Relaxed surfaces of AgGaZn2Te4 (I-42m)

Miller indices refer to the conventional cell with roughly a = 6.2 Å, c = 12.2 Å. A slab's termination, or an adsorbate's site, needn't be the most stable one. Unless it was free, the lattice is the bulk crystal's, which may come from another functional.

A (110) slab (3 Ag, 3 Ga, 12 Te and 6 Zn atoms), relaxed in r2SCAN with the first 8 atoms held:
24
Lattice="7.5158 0 0 -2.3396 7.1423 0 0 0 25.5074" pbc="T T F"
Ga 0 0 11.61
Te -0.017 2.635 11.61
Ag 2.588 3.571 11.61
Te 2.666 6.338 11.61
Te -1.076 6.227 13.734
Zn 3.758 0 13.816
Zn -1.17 3.571 13.816
Te 3.852 2.655 13.897
Te -0.029 2.879 7.056
Te 2.432 6.273 7.056
Ag 7.13 0.28 7.766
Ga 2.211 3.844 7.785
Te 3.88 2.635 9.322
Zn -1.12 3.547 9.356
Zn 1.457 7.102 9.356
Te -1.049 6.207 9.524
Te 0.088 2.665 15.968
Ga 2.564 3.589 16.03
Te 2.671 6.229 15.968
Ag -2.087 6.959 16.272
Zn 3.315 0.147 17.636
Zn 6.068 3.947 17.636
Te 3.757 2.724 18.204
Te -1.064 6.218 18.729

A (102) slab (5 Ag, 5 Ga, 20 Te and 10 Zn atoms), relaxed in r2SCAN:
40
Lattice="6.2372 0 0 0 17.4285 0 0 0 23.2479" pbc="T T F"
Te 1.802 8.574 6.862
Te 1.359 4.367 6.995
Te 1.456 17.05 7.124
Te 1.543 12.775 7.318
Ag 2.636 2.062 7.653
Zn 2.752 6.327 7.829
Ga 2.802 10.615 7.96
Zn 2.766 15.01 7.965
Te 4.825 1.972 9.322
Zn 0.192 4.13 9.291
Ag 0.364 8.464 9.251
Ga 0.099 17.246 9.325
Te 4.786 6.288 9.454
Zn 0.044 12.81 9.525
Te 4.848 15.025 9.463
Te 4.757 10.633 9.62
Zn 3.229 1.968 11.416
Te 1.712 4.139 11.532
Te 1.564 17.288 11.543
Ga 3.3 6.268 11.624
Ag 3.1 14.982 11.624
Te 1.712 8.397 11.716
Te 1.564 12.676 11.705
Zn 3.229 10.568 11.832
Te 4.757 1.902 13.628
Zn 0.044 17.154 13.723
Te 4.786 6.248 13.794
Te 4.848 14.939 13.785
Te 4.825 10.564 13.926
Ga 0.099 12.718 13.923
Ag 0.364 4.072 13.997
Zn 0.192 8.406 13.957
Ga 2.802 1.921 15.288
Zn 2.766 14.954 15.283
Zn 2.752 6.209 15.419
Ag 2.636 10.473 15.595
Te 1.543 17.189 15.93
Te 1.456 12.914 16.124
Te 1.359 8.168 16.253
Te 1.802 3.962 16.386

A (001) slab (3 Ag, 3 Ga, 12 Te and 6 Zn atoms), relaxed in r2SCAN:
24
Lattice="6.2372 0 0 0 6.2372 0 0 0 32.657" pbc="T T F"
Te 4.385 1.513 8.591
Zn 0 3.119 8.625
Te 1.852 4.724 8.591
Ag 0 0 10.086
Ga 3.119 3.119 10.282
Te 1.579 1.605 11.795
Te 4.659 4.632 11.795
Zn 3.119 0 13.267
Zn 0 3.119 13.3
Te 4.729 1.5 14.768
Te 1.509 4.737 14.768
Ga 0 0 16.328
Ag 3.119 3.119 16.328
Te 1.509 1.5 17.889
Te 4.729 4.737 17.889
Zn 3.119 0 19.39
Zn 0 3.119 19.357
Te 4.659 1.605 20.862
Te 1.579 4.632 20.862
Ga 3.119 3.119 22.375
Ag 0 0 22.571
Zn 0 3.119 24.032
Te 1.852 1.513 24.066
Te 4.385 4.724 24.066

A (101) slab (6 Ag, 6 Ga, 24 Te and 12 Zn atoms), relaxed in r2SCAN with the first 22 atoms held:
48
Lattice="7.5158 0 0 -2.3396 11.3498 0 0 0 31.0524" pbc="T T F"
Te 0.017 1.769 12.023
Te 2.605 7.444 12.023
Ag 4.928 1.18 12.751
Ag 0 6.855 12.751
Te 3.664 3.534 13.478
Te -1.263 9.209 13.478
Zn 1.17 2.894 14.139
Zn 3.758 8.569 14.139
Te -0.078 5.114 14.901
Te 2.51 10.789 14.901
Ga 4.928 4.608 15.526
Ga 0 10.283 15.526
Te 1.076 1.16 16.151
Te 3.664 6.835 16.151
Zn 6.097 0.647 16.914
Zn 1.17 6.322 16.914
Te 4.945 2.95 17.574
Te 0.017 8.624 17.574
Ag 2.34 2.361 18.302
Ag 4.928 8.036 18.302
Te 1.076 4.714 19.029
Te 3.664 10.389 19.029
Te 6.174 2.692 7.81
Te 1.483 7.961 7.793
Ag 7.128 0.288 8.066
Zn -0.59 7.455 9.111
Zn 4.07 2.03 9.2
Te 2.476 4.075 9.194
Te 5.171 9.44 9.413
Ga 0.054 3.399 9.942
Ga 2.581 8.959 9.868
Te 1.352 11.247 10.604
Te 6.216 5.558 10.687
Zn 3.634 5.121 11.324
Zn -1.172 10.835 11.378
Zn 6.15 4.011 19.732
Zn 1.197 9.726 19.666
Te 2.244 0.563 20.408
Te 4.741 6.236 20.421
Ga 7.208 0.205 21.096
Ga 2.252 5.614 21.195
Te 0.94 7.912 21.629
Zn 3.5 2.313 21.872
Te 6.098 2.452 21.859
Zn 5.833 7.974 21.945
Ag 2.766 9.166 23.002
Te 2.26 4.085 23.211
Te 5.191 10.063 23.288
